Relaxed structures from a DFT study of gaseous AlClI; name: chloroiodoaluminium

They can include metastable forms and fragments. An ion may have rearranged or come apart. Learned potentials proposed many of the starting structures.

The neutral form of AlClI (1 Al, 1 Cl and 1 I atoms, doublet), relaxed in ωB97X-D3(BJ):
3
pbc="F F F"
Al -0.353 0.125 -0.693
Cl 1.214 -1.27 -0.797
I -0.861 1.145 1.489

The cation of AlClI (1 Al, 1 Cl and 1 I atoms, charge +1, singlet), relaxed in ωB97X-D3(BJ):
3
pbc="F F F"
Al 0.055 -0.065 -0.069
Cl 1.059 -1.258 -1.323
I -1.114 1.323 1.392

The anion of AlClI (1 Al, 1 Cl and 1 I atoms, charge -1, singlet), relaxed in ωB97X-D3(BJ):
3
pbc="F F F"
Al -0.557 0.289 -0.899
Cl 1.122 -1.21 -0.83
I -0.565 0.921 1.729
